Relaxed structures: P21 Te2O5(001) on P-6m2 InSe(0001)

4 cells of Te2O5(001) on 7 of InSe(0001), with [1-20] along [5-4-10]; the film is strained by −0.8% and −1.5% in the plane and −1.0% along its normal. The learned potential PET-MAD placed the film on the substrate, for up to three pairs of terminations. DFT then relaxed up to 6 Å on each side of the interface, with the rest of the substrate held and the rest of the film rigid, and the same atoms of each slab alone.

The strained slab of P21 Te2O5(001) alone (120 O and 48 Te atoms), relaxed in r2SCAN+rVV10:
168
Lattice="-2.013 10.4598 0 -8.0519 -6.9732 0 0 0 36" pbc="T T F"
O -7.897 -6.541 6.628
O -6.387 -2.183 6.627
O -4.878 2.175 6.628
O -3.367 6.533 6.628
Te -7.821 -4.929 7.389
Te -6.311 -0.571 7.389
Te -4.801 3.787 7.389
Te -3.292 8.146 7.389
O -2.759 -2.369 8.663
O -7.792 -0.626 8.663
O -1.249 1.989 8.663
O -6.281 3.732 8.663
O -6.573 -5.428 8.783
O -5.063 -1.069 8.782
O -3.553 3.289 8.783
O -2.043 7.647 8.782
O -4.656 -3.903 9.634
O -7.18 -3.045 9.598
O -0.638 -0.43 9.598
O -3.147 0.455 9.633
O -5.67 1.313 9.598
O -8.179 2.199 9.634
O -1.637 4.814 9.633
O -4.161 5.671 9.598
Te -8.059 -1.489 10.324
Te -1.517 1.125 10.324
Te -6.549 2.869 10.324
Te -5.039 7.227 10.324
Te -6.271 -4.528 10.448
Te -4.761 -0.17 10.448
Te -3.251 4.188 10.448
Te -1.742 8.547 10.448
O -3.888 -1.73 11.135
O -8.92 0.014 11.136
O -2.378 2.628 11.136
O -7.41 4.372 11.135
O -7.931 -5.245 11.159
O -6.421 -0.887 11.159
O -4.911 3.471 11.159
O -3.401 7.829 11.159
O -8.31 -2.419 11.972
O -1.768 0.196 11.972
O -6.8 1.939 11.972
O -5.29 6.297 11.971
O -5.969 -3.734 12.121
O -4.46 0.624 12.121
O -9.492 2.368 12.121
O -2.95 4.983 12.121
Te -6.977 -2.46 13.353
Te -0.435 0.155 13.353
Te -5.467 1.899 13.353
Te -3.957 6.257 13.353
O -7.849 -3.946 14.136
O -6.34 0.412 14.136
O -4.83 4.77 14.136
O -3.32 9.128 14.136
O -3.458 -2.977 14.276
O -8.49 -1.233 14.276
O -1.948 1.381 14.276
O -6.98 3.125 14.276
Te -3.139 -1.293 15.072
Te -8.172 0.45 15.072
Te -1.63 3.065 15.072
Te -6.662 4.808 15.072
O -4.752 -1.67 16.312
O -3.243 2.688 16.312
O -8.275 4.431 16.312
O -1.733 7.046 16.312
O -7.186 -0.473 16.454
O -0.643 2.142 16.454
O -5.676 3.885 16.454
O -4.166 8.243 16.454
O -6.631 -3.324 17.237
O -2.591 0.202 17.222
O -5.122 1.035 17.237
O -7.623 1.946 17.222
O -1.081 4.561 17.222
O -3.612 5.393 17.237
O -6.114 6.304 17.222
O -2.102 9.751 17.237
Te -5.007 -2.583 17.911
Te -3.497 1.776 17.911
Te -8.53 3.519 17.911
Te -1.988 6.134 17.911
Te -8.249 -3.914 18.079
Te -1.706 -1.299 18.079
Te -6.739 0.444 18.079
Te -5.229 4.802 18.079
O -7.44 -5.49 18.762
O -3.382 -1.981 18.804
O -5.93 -1.131 18.762
O -8.414 -0.237 18.804
O -1.872 2.377 18.804
O -4.42 3.227 18.762
O -6.905 4.121 18.804
O -2.911 7.585 18.762
O -5.277 -3.523 19.561
O -3.767 0.836 19.561
O -8.8 2.579 19.561
O -2.257 5.194 19.561
O -7.908 -3.095 19.722
O -1.366 -0.48 19.722
O -6.398 1.263 19.722
O -4.888 5.621 19.722
Te -8.915 -1.788 20.907
Te -2.373 0.827 20.907
Te -7.405 2.57 20.907
Te -5.896 6.928 20.907
O -3.245 -0.66 21.69
O -8.278 1.083 21.69
O -1.736 3.698 21.69
O -6.768 5.442 21.69
O -5.396 -2.305 21.83
O -3.886 2.053 21.83
O -8.919 3.796 21.83
O -2.376 6.411 21.83
Te -6.588 -4.98 22.626
Te -5.078 -0.622 22.626
Te -3.568 3.736 22.626
Te -2.058 8.095 22.626
O -8.2 -5.357 23.866
O -6.691 -0.999 23.866
O -5.181 3.359 23.866
O -3.671 7.717 23.866
O -4.033 -1.439 24.029
O -9.065 0.305 24.029
O -2.523 2.92 24.029
O -7.556 4.663 24.029
O -6.033 -3.394 24.827
O -8.565 -2.561 24.843
O -2.023 0.054 24.843
O -4.524 0.965 24.827
O -7.055 1.797 24.843
O -9.556 2.708 24.827
O -3.014 5.323 24.827
O -5.545 6.156 24.843
Te -6.931 -1.818 25.537
Te -0.389 0.797 25.537
Te -5.421 2.54 25.537
Te -3.912 6.899 25.537
Te -3.647 -0.538 25.682
Te -8.679 1.205 25.682
Te -2.137 3.82 25.682
Te -7.169 5.563 25.682
O -6.826 -5.547 26.422
O -2.831 -2.104 26.387
O -5.316 -1.188 26.422
O -7.863 -0.361 26.387
O -1.321 2.254 26.387
O -3.806 3.17 26.422
O -6.353 3.997 26.387
O -2.296 7.528 26.422
O -7.25 -2.737 27.205
O -0.707 -0.122 27.205
O -5.74 1.621 27.205
O -4.23 5.979 27.205
O -4.808 -4.073 27.362
O -3.298 0.285 27.362
O -8.331 2.028 27.362
O -1.788 4.643 27.362
Te -5.923 -3.032 28.599
Te -4.413 1.326 28.599
Te -9.446 3.069 28.599
Te -2.904 5.684 28.599
O -6.827 -4.322 29.459
O -5.318 0.036 29.459
O -3.808 4.394 29.459
O -2.298 8.752 29.459
